Relaxed structures from a DFT study of the aqueous equilibrium [Ga(H2O)6]³⁺ + C3H6NO2⁻ ⇌ [Ga(C3H7NO2)(OH)(H2O)4]²⁺ + H2O; ligand, in any protonation state: β-alaninate

They can include metastable forms and fragments. Learned potentials proposed many of the starting structures.

A dissolved species (3 C, 1 Ga, 16 H, 1 N and 7 O atoms, charge +2, singlet), relaxed in B3LYP-D4 in a continuum of water:
28
pbc="F F F"
Ga -1.203 -0.523 0.369
N 1.537 2.087 -0.716
C 2.562 1.194 -0.093
C 2.68 -0.139 -0.824
C 1.369 -0.902 -0.859
O 0.959 -1.42 -1.914
O 0.711 -0.929 0.252
H 1.545 3.011 -0.266
H 1.733 2.242 -1.714
H 2.267 1.053 0.954
H 3.523 1.724 -0.119
H 3.419 -0.752 -0.283
H 3.047 -0.001 -1.851
O -0.871 0.233 2.247
O -1.57 -1.642 -1.289
O -1.037 1.166 -0.443
O -1.458 -2.291 1.389
O -3.225 -0.266 0.62
H 0.072 0.299 2.479
H -1.246 1.119 2.392
H -0.672 -1.702 -1.738
H -2.187 -1.24 -1.925
H 0.541 1.712 -0.631
H -1.526 1.223 -1.277
H -1.982 -2.964 0.921
H -1.829 -2.226 2.285
H -3.657 -0.73 1.358
H -3.501 0.665 0.676

A dissolved species (3 C, 1 Ga, 14 H, 1 N and 6 O atoms, charge +2, singlet), relaxed in B3LYP-D4 in a continuum of water:
25
pbc="F F F"
Ga 0 0.404 0.597
N 0.75 -1.301 -0.187
C -0.07 -1.874 -1.29
C -0.296 -0.869 -2.414
C -1.202 0.305 -2.08
O -1.154 0.81 -0.876
O -1.95 0.782 -2.937
H 0.848 -1.998 0.559
H 1.702 -1.121 -0.526
H 0.446 -2.759 -1.687
H -1.025 -2.202 -0.858
H -0.721 -1.389 -3.282
H 0.673 -0.449 -2.74
O 1.155 0.105 2.269
O -0.708 2.076 1.525
O -1.475 -0.629 1.547
O 1.499 1.544 -0.187
H 1.165 0.832 2.916
H 2.084 -0.161 2.146
H -0.071 2.8 1.66
H -1.153 1.937 2.38
H -1.43 -0.689 2.517
H -2.384 -0.361 1.325
H 1.212 2.23 -0.816
H 2.107 1.977 0.438

A dissolved species (3 C, 1 Ga, 14 H, 1 N and 6 O atoms, charge +2, singlet), relaxed in B3LYP-D4 in a continuum of water:
25
pbc="F F F"
Ga -1.105 1.498 -0.093
N 2.239 -2.054 0.373
C 1.094 -2.741 -0.299
C 0.468 -1.877 -1.383
C -0.155 -0.602 -0.894
O 0.136 -0.115 0.251
O -0.969 0.061 -1.602
H 2.992 -1.825 -0.291
H 1.922 -1.172 0.807
H 1.483 -3.67 -0.734
H 0.369 -2.993 0.485
H -0.301 -2.458 -1.91
H 1.216 -1.594 -2.144
O -0.721 2.375 1.697
O -2.278 2.66 -0.895
O 0.579 2.435 -0.834
O -2.563 0.391 0.856
H 2.647 -2.643 1.111
H -0.97 1.863 2.487
H 0.192 2.68 1.841
H -2.56 3.36 -0.288
H 0.496 3.399 -0.931
H 1.419 2.273 -0.37
H -3.342 0.899 1.143
H -2.285 -0.147 1.618

A dissolved species (3 C, 1 Ga, 16 H, 1 N and 7 O atoms, charge +2, singlet), relaxed in B3LYP-D4 in a continuum of water:
28
pbc="F F F"
Ga -1.181 -0.577 0.323
N 1.487 2.141 -0.707
C 2.559 1.266 -0.14
C 2.695 -0.045 -0.907
C 1.408 -0.847 -0.935
O 1.023 -1.402 -1.98
O 0.746 -0.868 0.174
H 1.49 3.057 -0.242
H 1.638 2.319 -1.709
H 2.303 1.092 0.913
H 3.501 1.827 -0.184
H 3.464 -0.651 -0.4
H 3.036 0.127 -1.938
O -0.863 0.022 2.271
O -1.515 -1.606 -1.395
O -1.067 1.129 -0.456
O -1.365 -2.434 1.2
O -3.21 -0.432 0.622
H -0.014 0.483 2.398
H -1.547 0.614 2.63
H -0.605 -1.673 -1.819
H -2.09 -1.14 -2.025
H -1.673 1.774 -0.062
H 0.504 1.743 -0.59
H -1.988 -3.044 0.768
H -1.582 -2.441 2.148
H -3.588 -0.911 1.38
H -3.567 0.473 0.659

A dissolved species (3 C, 1 Ga, 16 H, 1 N and 7 O atoms, charge +2, singlet), relaxed in B3LYP-D4 in a continuum of water:
28
pbc="F F F"
Ga -1.208 -0.511 0.378
N 1.535 2.094 -0.713
C 2.563 1.196 -0.101
C 2.672 -0.135 -0.838
C 1.36 -0.895 -0.868
O 0.946 -1.412 -1.922
O 0.706 -0.921 0.246
H 1.551 3.016 -0.262
H 1.721 2.25 -1.713
H 2.277 1.053 0.947
H 3.525 1.724 -0.134
H 3.413 -0.752 -0.303
H 3.034 0.005 -1.866
O -0.916 0.268 2.253
O -1.573 -1.634 -1.277
O -1.039 1.186 -0.413
O -1.438 -2.259 1.436
O -3.242 -0.268 0.588
H -0.062 0.036 2.659
H -0.966 1.24 2.271
H -0.677 -1.691 -1.732
H -2.198 -1.238 -1.908
H 0.538 1.722 -0.618
H -1.547 1.268 -1.233
H -1.764 -3.01 0.909
H -2 -2.218 2.229
H -3.693 -0.772 1.288
H -3.517 0.66 0.697

A dissolved species (3 C, 1 Ga, 16 H, 1 N and 7 O atoms, charge +2, singlet), relaxed in B3LYP-D4 in a continuum of water:
28
pbc="F F F"
Ga -1.199 -0.529 0.361
N 1.535 2.082 -0.704
C 2.559 1.187 -0.084
C 2.68 -0.142 -0.823
C 1.372 -0.908 -0.861
O 0.964 -1.428 -1.915
O 0.713 -0.938 0.251
H 1.537 3.002 -0.245
H 1.736 2.248 -1.699
H 2.261 1.039 0.961
H 3.519 1.718 -0.104
H 3.421 -0.756 -0.286
H 3.046 0.002 -1.849
O -0.832 0.241 2.225
O -1.571 -1.656 -1.291
O -1.038 1.151 -0.473
O -1.464 -2.294 1.386
O -3.216 -0.263 0.635
H 0.095 0.509 2.353
H -1.373 1.015 2.458
H -0.672 -1.716 -1.739
H -2.186 -1.254 -1.927
H 0.539 1.703 -0.629
H -1.484 1.178 -1.332
H -2.056 -2.938 0.961
H -1.757 -2.216 2.31
H -3.636 -0.707 1.392
H -3.493 0.67 0.668

A dissolved species with 12 outer waters (3 C, 1 Ga, 40 H, 1 N and 19 O atoms, charge +2, singlet), relaxed in B3LYP-D4 in a continuum of water:
64
pbc="F F F"
Ga -0.084 -0.848 0.275
N 2.651 1.816 -1.085
C 3.69 1.023 -0.374
C 3.854 -0.376 -0.966
C 2.559 -1.166 -0.963
O 2.148 -1.723 -2.003
O 1.909 -1.192 0.147
H 2.557 2.755 -0.657
H 2.882 1.93 -2.098
H 3.402 0.978 0.682
H 4.639 1.57 -0.448
H 4.582 -0.92 -0.343
H 4.253 -0.332 -1.987
O 0.227 0.2 2.013
O -0.424 -2.034 -1.358
O 0.109 0.732 -0.778
O -0.183 -2.51 1.402
O -2.073 -0.605 0.452
H 1.133 0.03 2.397
H 0.146 1.176 1.839
H 0.476 -2.11 -1.774
H -0.966 -1.496 -1.997
H 1.697 1.372 -1.016
H -0.402 0.661 -1.604
H -0.874 -3.164 1.083
H -0.432 -2.313 2.341
H -2.568 -1.149 1.131
H -2.371 0.337 0.56
O -0.221 2.653 0.965
H -0.108 2.05 0.173
H 0.491 3.322 0.877
O -2.205 -4.119 0.792
H -2.467 -4.062 -0.14
H -2.81 -3.504 1.27
O -1.074 -1.605 3.806
H -0.731 -0.724 3.563
H -0.718 -1.803 4.685
O -3.326 -2.098 2.258
H -4.225 -1.826 2.566
H -2.709 -1.972 3.01
O 2.93 -0.715 -4.446
H 2.653 -1.119 -3.588
H 2.202 -0.899 -5.059
O -1.664 -0.207 -2.887
H -2.45 0.324 -2.595
H -1.67 -0.194 -3.856
O -3.677 1.383 -1.979
H -4.535 0.942 -1.884
H -3.425 1.647 -1.065
O 3.316 1.936 -3.852
H 3.144 1 -4.128
H 2.708 2.473 -4.382
O 2.029 4.26 0.419
H 2.62 4.498 1.151
H 1.871 5.093 -0.053
O -2.844 1.975 0.627
H -2.004 2.45 0.829
H -3.474 2.222 1.321
O 2.688 -0.555 2.715
H 2.681 -0.93 1.807
H 2.667 -1.32 3.31
O -5.85 -1.384 3.075
H -5.883 -0.508 3.491
H -6.468 -1.321 2.329

A dissolved species with 12 outer waters (3 C, 1 Ga, 38 H, 1 N and 18 O atoms, charge +2, singlet), relaxed in B3LYP-D4 in a continuum of water:
61
pbc="F F F"
Ga -0.881 0.593 -1.149
N 2.647 -2.453 -1.326
C 1.626 -3.394 -1.886
C 0.594 -2.692 -2.758
C -0.064 -1.497 -2.132
O 0.191 -1.162 -0.932
O -0.842 -0.744 -2.792
H 2.915 -1.711 -2.018
H 2.293 -1.968 -0.484
H 2.161 -4.138 -2.488
H 1.159 -3.902 -1.035
H -0.194 -3.412 -3.031
H 1.036 -2.351 -3.707
O -0.33 1.366 0.627
O -1.864 1.978 -1.915
O 0.95 1.289 -1.917
O -2.42 -0.378 -0.327
H 3.497 -2.96 -1.053
H -0.456 0.727 1.395
H 0.648 1.557 0.639
H -2.239 2.538 -1.211
H 0.808 2.162 -2.377
H 1.602 1.422 -1.179
H -3.084 0.201 0.158
H -2.184 -1.137 0.277
O 2.057 -1.267 1.457
H 2.733 -1.412 2.136
H 1.263 -0.942 1.944
O -0.375 -0.407 2.541
H -0.574 -0.173 3.46
H -1.009 -1.125 2.276
O -1.814 -2.338 1.377
H -1.036 -2.942 1.296
H -2.555 -2.86 1.768
O -4.124 1.234 0.884
H -3.576 2.062 0.891
H -4.262 1.008 1.816
O -3.887 -3.787 2.44
H -4.22 -3.431 3.279
H -4.663 -3.801 1.856
O -2.421 3.31 0.648
H -2.449 4.151 1.163
H -1.575 2.872 0.859
O 2.324 1.333 0.353
H 3.052 1.889 0.724
H 2.421 0.425 0.716
O 0.551 -3.737 1.316
H 1.161 -2.969 1.357
H 0.675 -4.198 2.159
O 4.297 2.96 1.303
H 5.187 2.578 1.247
H 4.192 3.194 2.239
O -0.013 3.437 -3.174
H 0.1 4.297 -2.742
H -0.821 3.03 -2.75
O 2.958 -0.337 -3.168
H 3.762 0.202 -3.123
H 2.243 0.252 -2.848
O -2.62 5.693 2.025
H -2.701 5.587 2.986
H -1.854 6.277 1.91
